Relaxed structures: Fm-3m Li2S(111) on F-43m InP(111)B

4 cells of Li2S(111) on 4 of InP(111)B, with [01-1] along [10-1]; the film is strained by +4.0% and +4.0% in the plane and −1.5% along its normal. The learned potential PET-MAD placed the film on the substrate, for up to three pairs of terminations. DFT then relaxed up to 6 Å on each side of the interface, with the rest of the substrate held and the rest of the film rigid, and the same atoms of each slab alone.

The interface (28 In, 48 Li, 28 P and 24 S atoms), relaxed in r2SCAN+rVV10:
128
Lattice="8.3241 0 0 -4.162 7.2089 0 0 0 56" pbc="T T F"
In 4.173 2.575 7.56
In -2.222 5.916 7.559
In 2.248 5.921 7.558
P 0.015 0.289 7.676
P -1.818 3.456 7.675
P 1.844 3.461 7.672
P 0.013 7.205 7.743
In 0.009 0.018 10.263
In -2.058 3.595 10.263
In 2.071 3.595 10.261
In 0.01 7.208 10.353
P 4.169 4.805 11.133
P 2.083 1.206 11.151
P 6.259 1.204 11.152
P 0.007 4.796 11.152
In 2.081 1.202 13.692
In 6.243 1.202 13.692
In 0 4.806 13.692
In 4.162 4.806 13.692
P 0 2.403 14.541
P 4.162 2.403 14.541
P -2.081 6.007 14.541
P 2.081 6.007 14.541
In 0 2.403 17.09
In 4.162 2.403 17.09
In -2.081 6.007 17.09
In 2.081 6.007 17.09
P 0 0 17.94
P 4.162 0 17.94
P -2.081 3.604 17.94
P 2.081 3.604 17.94
In 0 0 20.488
In 4.162 0 20.488
In -2.081 3.604 20.488
In 2.081 3.604 20.488
P 2.081 1.202 21.338
P 6.243 1.202 21.338
P 0 4.806 21.338
P 4.162 4.806 21.338
In 2.081 1.202 23.887
In 6.243 1.202 23.887
In 0 4.806 23.887
In 4.162 4.806 23.887
P -0.002 2.404 24.669
P 4.166 2.403 24.673
P -2.08 6.004 24.672
P 2.081 6.007 24.889
In -0.119 2.47 27.187
In 4.274 2.475 27.191
In -2.088 5.865 27.19
In 2.062 6.009 27.53
P 0.106 0.059 28.159
P 4.032 0.072 28.175
P 2.079 3.477 28.165
P 6.244 3.6 28.282
In 2.059 1.204 29.455
Li -2.082 3.622 30.808
Li 3.828 7.028 30.831
Li 2.082 3.94 30.874
Li 0.304 7.047 30.853
S 6.242 1.197 31.767
S 0.012 4.828 31.768
S 4.148 4.829 31.77
S 2.087 1.233 31.861
Li -0.073 2.453 32.531
Li 4.234 2.458 32.532
Li -2.085 5.951 32.533
Li 2.078 6.02 32.67
Li 6.242 1.205 34.204
Li 0.004 4.824 34.202
Li 4.154 4.825 34.204
Li 2.079 1.216 34.349
S 0.002 2.414 34.999
S 4.156 2.415 34.999
S -2.083 6.029 34.999
S 2.079 6.021 35.043
Li -0.003 0.015 35.806
Li 4.159 0.015 35.806
Li -2.084 3.62 35.806
Li 2.078 3.62 35.806
Li -0.003 2.418 37.45
Li 4.159 2.418 37.45
Li -2.084 6.023 37.45
Li 2.078 6.023 37.45
S -0.003 0.015 38.237
S 4.159 0.015 38.237
S -2.084 3.62 38.237
S 2.078 3.62 38.237
Li 2.078 1.217 39.025
Li 6.24 1.217 39.025
Li -0.003 4.821 39.025
Li 4.159 4.821 39.025
Li -0.003 0.015 40.669
Li 4.159 0.015 40.669
Li -2.084 3.62 40.669
Li 2.078 3.62 40.669
S 2.078 1.217 41.457
S 6.24 1.217 41.457
S -0.003 4.821 41.457
S 4.159 4.821 41.457
Li -0.003 2.418 42.245
Li 4.159 2.418 42.245
Li -2.084 6.023 42.245
Li 2.078 6.023 42.245
Li 2.078 1.217 43.889
Li 6.24 1.217 43.889
Li -0.003 4.821 43.889
Li 4.159 4.821 43.889
S -0.003 2.419 44.662
S 4.159 2.419 44.662
S -2.084 6.023 44.662
S 2.078 6.023 44.662
Li -0.002 0.015 45.464
Li 4.16 0.015 45.464
Li -2.083 3.62 45.464
Li 2.079 3.62 45.464
Li -0.004 2.423 47.085
Li 4.158 2.423 47.085
Li -2.085 6.027 47.085
Li 2.077 6.027 47.085
S -0.003 0.018 47.901
S 4.159 0.018 47.901
S -2.084 3.622 47.901
S 2.078 3.622 47.901
Li 2.077 1.22 48.492
Li 6.239 1.22 48.492
Li -0.004 4.824 48.492
Li 4.158 4.824 48.492

The strained slab of Fm-3m Li2S(111) alone (48 Li and 24 S atoms), relaxed in r2SCAN+rVV10:
72
Lattice="8.3241 0 0 -4.162 7.2089 0 0 0 30.72" pbc="T T F"
Li 0.003 0.017 6.715
Li 4.165 0.017 6.715
Li -2.078 3.621 6.715
Li 2.084 3.621 6.715
S 2.084 1.218 7.307
S 6.246 1.218 7.307
S 0.003 4.822 7.307
S 4.165 4.822 7.307
Li 0.002 2.419 8.123
Li 4.164 2.419 8.123
Li -2.079 6.023 8.123
Li 2.083 6.023 8.123
Li 2.082 1.216 9.743
Li 6.244 1.216 9.743
Li 0.001 4.82 9.743
Li 4.163 4.82 9.743
S 0 2.417 10.545
S 4.162 2.417 10.545
S -2.081 6.022 10.545
S 2.081 6.022 10.545
Li -0.002 0.014 11.318
Li 4.16 0.014 11.318
Li -2.083 3.618 11.318
Li 2.079 3.618 11.318
Li -0.002 2.417 12.962
Li 4.16 2.417 12.962
Li -2.083 6.021 12.962
Li 2.079 6.021 12.962
S -0.002 0.014 13.75
S 4.16 0.014 13.75
S -2.083 3.618 13.75
S 2.079 3.618 13.75
Li 2.079 1.215 14.538
Li 6.242 1.215 14.538
Li -0.002 4.82 14.538
Li 4.16 4.82 14.538
Li -0.002 0.014 16.182
Li 4.16 0.014 16.182
Li -2.083 3.618 16.182
Li 2.079 3.618 16.182
S 2.079 1.216 16.97
S 6.242 1.216 16.97
S -0.002 4.82 16.97
S 4.161 4.82 16.97
Li -0.002 2.417 17.758
Li 4.16 2.417 17.758
Li -2.083 6.021 17.758
Li 2.079 6.021 17.758
Li 2.079 1.215 19.402
Li 6.241 1.215 19.402
Li -0.002 4.82 19.402
Li 4.16 4.82 19.402
S -0.002 2.417 20.175
S 4.16 2.417 20.175
S -2.083 6.022 20.175
S 2.079 6.022 20.175
Li -0.001 0.014 20.977
Li 4.161 0.014 20.977
Li -2.082 3.618 20.977
Li 2.08 3.618 20.977
Li -0.003 2.421 22.598
Li 4.159 2.421 22.598
Li -2.084 6.026 22.598
Li 2.078 6.026 22.598
S -0.002 0.016 23.413
S 4.16 0.016 23.413
S -2.083 3.621 23.413
S 2.079 3.621 23.413
Li 2.079 1.219 24.005
Li 6.241 1.219 24.005
Li -0.002 4.823 24.005
Li 4.16 4.823 24.005

The interface (28 In, 48 Li, 28 P and 24 S atoms), relaxed in r2SCAN+rVV10:
128
Lattice="8.3241 0 0 -4.162 7.2089 0 0 0 57.6" pbc="T T F"
P -2.079 6.01 7.231
In -2.077 3.839 8.8
In -3.952 7.098 8.806
In -0.203 7.091 8.807
P 6.247 1.202 9.389
In 2.088 3.614 9.691
P 2.087 1.191 9.98
P -0.014 4.817 9.98
P 4.189 4.822 9.981
In 6.242 1.203 12.169
In 2.081 1.203 12.506
In 0.002 4.806 12.505
In 4.161 4.806 12.507
P 0 2.403 13.266
P 4.162 2.403 13.266
P -2.081 6.007 13.266
P 2.081 6.007 13.266
In 0 2.403 15.815
In 4.162 2.403 15.815
In -2.081 6.007 15.815
In 2.081 6.007 15.815
P 0 0 16.664
P 4.162 0 16.664
P -2.081 3.604 16.664
P 2.081 3.604 16.664
In 0 0 19.213
In 4.162 0 19.213
In -2.081 3.604 19.213
In 2.081 3.604 19.213
P 2.081 1.202 20.062
P 6.243 1.202 20.062
P 0 4.806 20.062
P 4.162 4.806 20.062
In 2.081 1.202 22.611
In 6.243 1.202 22.611
In 0 4.806 22.611
In 4.162 4.806 22.611
P 0 2.403 23.461
P 4.162 2.403 23.461
P -2.081 6.007 23.461
P 2.081 6.007 23.461
In -0.01 2.388 26.008
In 4.152 2.404 26.026
In -2.097 6.011 26.009
In 2.084 6.015 26.008
P 4.157 7.205 26.805
P -2.059 3.618 26.883
P 2.041 3.621 26.878
P -0.006 7.175 26.881
In 4.156 7.2 29.344
In 4.152 0.423 29.406
In 2.444 3.383 29.397
In 5.86 3.383 29.406
P 6.319 1.145 30.416
P 1.99 1.154 30.416
P 4.147 4.89 30.417
Li 2.068 1.165 32.985
Li 6.23 1.165 32.985
Li 4.148 4.767 32.985
Li -0.013 4.765 33.187
S 2.055 3.574 33.681
S 6.245 3.574 33.682
S -0.012 7.151 33.677
S 4.151 7.17 33.694
Li -0.011 2.331 34.483
Li 4.15 2.363 34.462
Li -2.12 5.982 34.481
Li 2.098 5.982 34.481
Li 2.063 3.567 36.117
Li 6.237 3.567 36.118
Li -0.012 7.16 36.116
Li 4.15 7.168 36.131
S -0.011 2.361 36.927
S 4.15 2.361 36.912
S -2.092 5.966 36.927
S 2.07 5.966 36.927
Li 2.071 1.159 37.707
Li 6.232 1.159 37.707
Li -0.011 4.764 37.707
Li 4.152 4.764 37.707
Li -0.01 2.361 39.351
Li 4.152 2.361 39.351
Li -2.092 5.965 39.351
Li 2.07 5.965 39.351
S 2.071 1.159 40.139
S 6.233 1.159 40.139
S -0.01 4.764 40.139
S 4.152 4.764 40.139
Li 2.07 3.562 40.927
Li 6.233 3.562 40.927
Li -0.01 7.167 40.927
Li 4.151 7.167 40.927
Li 2.071 1.159 42.571
Li 6.232 1.159 42.571
Li -0.011 4.764 42.571
Li 4.151 4.764 42.571
S 2.071 3.562 43.359
S 6.233 3.562 43.359
S -0.01 7.167 43.359
S 4.152 7.167 43.359
Li -0.011 2.361 44.147
Li 4.151 2.361 44.147
Li -2.091 5.965 44.147
Li 2.071 5.965 44.147
Li 2.071 3.562 45.791
Li 6.232 3.562 45.791
Li -0.01 7.167 45.791
Li 4.151 7.167 45.791
S -0.01 2.361 46.564
S 4.152 2.361 46.564
S -2.091 5.965 46.564
S 2.071 5.965 46.564
Li 2.071 1.159 47.366
Li 6.233 1.159 47.366
Li -0.01 4.763 47.366
Li 4.152 4.763 47.366
Li -0.007 2.364 48.987
Li 4.155 2.364 48.987
Li -2.088 5.969 48.987
Li 2.074 5.969 48.987
S 2.073 1.161 49.802
S 6.235 1.161 49.802
S -0.008 4.765 49.802
S 4.154 4.765 49.802
Li 2.073 3.565 50.393
Li 6.235 3.565 50.393
Li -0.008 7.169 50.393
Li 4.154 7.169 50.393
